Relaxed structures: Pm-3m NdCd(111) on P63/mmc Ru(0001)

1 cell of NdCd(111) on 4 of Ru(0001), with [1-10] along [11-20]; the film is strained by −0.1% and −0.1% in the plane and +0.3% along its normal. The learned potential PET-MAD placed the film on the substrate, for up to three pairs of terminations. DFT then relaxed up to 6 Å on each side of the interface, with the rest of the substrate held and the rest of the film rigid, and the same atoms of each slab alone.

The interface (6 Cd, 6 Nd and 24 Ru atoms), relaxed in r2SCAN+rVV10:
36
Lattice="5.3983 0 0 -2.6992 4.6751 0 0 0 38.4" pbc="T T F"
Ru 0.001 1.557 7.013
Ru 2.7 1.557 7.013
Ru -1.349 3.895 7.013
Ru 1.35 3.895 7.013
Ru 1.35 0.779 9.065
Ru 4.049 0.779 9.065
Ru 0 3.117 9.065
Ru 2.699 3.117 9.065
Ru -0.001 1.557 11.216
Ru 2.699 1.557 11.216
Ru -1.35 3.895 11.216
Ru 1.349 3.895 11.216
Ru 1.355 0.793 13.339
Ru 4.025 0.791 13.345
Ru 2.688 3.102 13.339
Ru -0.01 3.121 13.377
Ru -0.003 1.505 15.444
Ru -1.408 3.927 15.443
Ru 1.393 3.922 15.444
Ru 2.691 1.56 15.522
Ru -0.01 3.121 17.331
Ru 1.351 0.793 17.648
Ru 4.03 0.788 17.639
Ru 2.686 3.105 17.647
Nd -0.022 3.126 19.813
Cd 5.38 0.007 20.04
Nd 2.688 1.561 20.965
Cd -0.004 3.111 22.788
Nd 2.7 4.667 23.438
Cd 2.694 1.554 24.681
Nd -0.005 3.112 25.787
Cd 2.693 4.672 27.024
Nd 2.689 1.55 28.043
Cd -0.014 3.103 29.443
Nd 2.687 4.66 30.391
Cd 2.69 1.544 31.222

The strained slab of Pm-3m NdCd(111) alone (6 Cd and 6 Nd atoms), relaxed in r2SCAN+rVV10:
12
Lattice="5.3983 0 0 -2.6992 4.6751 0 0 0 25.6" pbc="T T F"
Nd -0.041 3.12 6.976
Cd 5.357 0.004 7.924
Nd 2.679 1.55 9.06
Cd -0.01 3.102 10.157
Nd 2.689 4.66 11.286
Cd 2.685 1.546 12.309
Nd -0.014 3.104 13.415
Cd 2.684 4.664 14.652
Nd 2.68 1.542 15.671
Cd -0.023 3.095 17.071
Nd 2.679 4.652 18.019
Cd 2.681 1.536 18.85

The interface (6 Cd, 6 Nd and 24 Ru atoms), relaxed in r2SCAN+rVV10:
36
Lattice="5.3983 0 0 -2.6992 4.6751 0 0 0 38.4" pbc="T T F"
Ru 0.001 1.557 6.789
Ru 2.7 1.557 6.789
Ru -1.349 3.895 6.789
Ru 1.35 3.895 6.789
Ru 1.35 0.779 8.841
Ru 4.049 0.779 8.841
Ru 0 3.117 8.841
Ru 2.699 3.117 8.841
Ru -0.001 1.557 10.992
Ru 2.699 1.557 10.992
Ru -1.35 3.895 10.992
Ru 1.349 3.895 10.992
Ru 1.349 0.785 13.125
Ru 4.032 0.787 13.129
Ru -0.011 3.121 13.133
Ru 2.692 3.111 13.125
Ru -0.002 1.554 15.229
Ru -1.363 3.901 15.23
Ru 1.351 3.896 15.229
Ru 2.695 1.558 15.3
Ru 1.31 0.761 17.343
Ru 4.082 0.757 17.334
Ru -0.006 3.117 17.251
Ru 2.693 3.153 17.345
Cd 2.701 1.545 19.591
Nd -0.001 3.104 19.968
Cd 2.693 4.663 20.979
Nd 2.697 1.542 22.593
Cd -0.009 3.103 23.591
Nd 2.687 4.662 24.643
Cd 2.687 1.546 25.75
Nd -0.014 3.101 26.907
Cd 2.685 4.661 28.129
Nd 2.68 1.538 29.227
Cd -0.02 3.095 30.303
Nd 2.678 4.649 31.396

The strained slab of Pm-3m NdCd(111) alone (6 Cd and 6 Nd atoms), relaxed in r2SCAN+rVV10:
12
Lattice="5.3983 0 0 -2.6992 4.6751 0 0 0 25.6" pbc="T T F"
Cd 2.681 1.542 6.894
Nd -0.023 3.102 7.81
Cd 2.675 4.661 8.687
Nd 2.691 1.535 9.982
Cd -0.009 3.093 11.08
Nd 2.688 4.652 12.13
Cd 2.688 1.535 13.237
Nd -0.013 3.09 14.394
Cd 2.686 4.651 15.616
Nd 2.681 1.527 16.714
Cd -0.019 3.084 17.79
Nd 2.679 4.638 18.884
